Relaxed structures: P63/mmc Ru(0001) on P-62m Pd2Si(11-21)

8 cells of Ru(0001) on 1 of Pd2Si(11-21), with [5-4-10] along [1-213]; the film is strained by +3.7% and +1.8% in the plane and −1.2% along its normal. The learned potential PET-MAD placed the film on the substrate, for up to three pairs of terminations. DFT then relaxed up to 6 Å on each side of the interface, with the rest of the substrate held and the rest of the film rigid, and the same atoms of each slab alone.

The interface (Pd30Ru48Si15), relaxed in r2SCAN+rVV10:
93
Lattice="7.3482 0 0 1.1853 7.252 0 0 0 35.84" pbc="T T F"
Pd 3.294 4.772 6.559
Si 1.781 6.554 6.578
Pd 0.491 1.673 6.998
Pd 6.81 7.051 6.996
Pd 5.068 2.697 7.056
Si 2.594 2.686 7.491
Si 5.468 5.139 7.495
Pd 2.8 0.049 7.561
Pd 8.032 4.501 7.561
Si 6.159 1.412 8.752
Pd 1.56 6.815 8.975
Pd 3.362 4.684 9.342
Pd 3.813 1.872 9.42
Pd 6.072 3.798 9.422
Pd 1.058 2.214 9.738
Pd 6.182 6.566 9.735
Si 0.815 4.803 10.043
Si 3.668 7.224 10.043
Pd 6.097 1.472 11.228
Si 4.502 3.35 11.2
Pd 1.725 6.617 11.701
Pd 2.167 3.806 11.753
Pd 4.428 5.727 11.753
Pd 3.392 1.272 12.156
Pd 6.731 4.107 12.154
Si 0.821 1.901 12.373
Si 6.526 6.745 12.372
Pd 4.386 3.49 13.639
Si 2.796 5.358 13.551
Pd 1.523 0.456 14.119
Pd 6.189 1.343 14.051
Pd 7.836 5.81 14.117
Pd 1.686 3.241 14.501
Pd 5.059 6.123 14.497
Si 3.78 1.392 14.665
Si 6.556 3.73 14.658
Pd 2.7 5.464 15.976
Pd 5.152 0.405 16.532
Pd 7.295 2.224 16.526
Pd 4.565 3.261 16.462
Pd 2.47 0.978 16.639
Pd 7.156 4.963 16.634
Si 1.3 7.105 16.908
Si 2.021 3.427 17.008
Si 4.819 5.802 17.006
Ru 2.705 5.45 18.805
Ru 3.676 0.036 18.942
Ru 1.011 0.949 18.929
Ru 5.772 1.843 18.884
Ru 3.224 2.637 18.907
Ru 7.89 3.618 18.941
Ru 5.397 4.484 18.906
Ru 7.42 6.395 18.928
Ru 2.171 3.944 20.905
Ru 4.277 5.734 20.905
Ru 1.684 6.651 20.898
Ru 5.24 0.34 20.964
Ru 2.607 1.216 20.974
Ru 7.339 2.124 20.965
Ru 4.76 3.032 20.955
Ru 6.898 4.863 20.973
Ru 1.036 0.904 23.033
Ru 5.781 1.83 23.048
Ru 3.177 2.743 23.032
Ru 7.934 3.639 23.029
Ru 5.3 4.547 23.032
Ru 2.705 5.449 23.024
Ru 7.46 6.363 23.033
Ru 4.834 7.249 23.028
Ru 5.226 0.321 25.137
Ru 2.619 1.228 25.137
Ru 7.36 2.134 25.137
Ru 4.752 3.041 25.137
Ru 2.145 3.947 25.137
Ru 6.886 4.854 25.137
Ru 4.278 5.76 25.137
Ru 1.671 6.667 25.137
Ru 3.65 0.012 27.261
Ru 1.042 0.918 27.261
Ru 5.783 1.825 27.261
Ru 3.176 2.731 27.261
Ru 7.917 3.638 27.261
Ru 5.309 4.544 27.261
Ru 2.702 5.451 27.261
Ru 7.443 6.357 27.261
Ru 5.224 0.324 29.282
Ru 2.617 1.23 29.282
Ru 7.357 2.137 29.282
Ru 4.75 3.043 29.282
Ru 2.143 3.95 29.282
Ru 6.883 4.856 29.282
Ru 4.276 5.763 29.282
Ru 1.669 6.669 29.282

The strained slab of P63/mmc Ru(0001) alone (Ru48), relaxed in r2SCAN+rVV10:
48
Lattice="7.3482 0 0 1.1853 7.252 0 0 0 24" pbc="T T F"
Ru 3.651 0.01 6.832
Ru 1.044 0.917 6.832
Ru 5.785 1.823 6.832
Ru 3.177 2.73 6.832
Ru 7.918 3.636 6.832
Ru 5.311 4.543 6.832
Ru 2.703 5.449 6.832
Ru 7.444 6.356 6.832
Ru 5.229 0.315 8.83
Ru 2.622 1.222 8.83
Ru 7.362 2.128 8.83
Ru 4.755 3.035 8.83
Ru 2.148 3.941 8.83
Ru 6.888 4.848 8.83
Ru 4.281 5.754 8.83
Ru 1.673 6.661 8.83
Ru 3.655 0.005 10.944
Ru 1.048 0.912 10.944
Ru 5.788 1.818 10.944
Ru 3.181 2.725 10.944
Ru 7.922 3.631 10.944
Ru 5.314 4.538 10.944
Ru 2.707 5.444 10.944
Ru 7.448 6.351 10.944
Ru 5.226 0.318 13.042
Ru 2.619 1.225 13.042
Ru 7.36 2.131 13.042
Ru 4.752 3.038 13.042
Ru 2.145 3.944 13.042
Ru 6.886 4.851 13.042
Ru 4.278 5.757 13.042
Ru 1.671 6.664 13.042
Ru 3.65 0.009 15.166
Ru 1.043 0.915 15.166
Ru 5.783 1.822 15.166
Ru 3.176 2.728 15.166
Ru 7.917 3.635 15.166
Ru 5.309 4.541 15.166
Ru 2.702 5.448 15.166
Ru 7.443 6.354 15.166
Ru 5.224 0.321 17.188
Ru 2.617 1.227 17.188
Ru 7.358 2.134 17.188
Ru 4.75 3.04 17.188
Ru 2.143 3.947 17.188
Ru 6.883 4.853 17.188
Ru 4.276 5.76 17.188
Ru 1.669 6.666 17.188
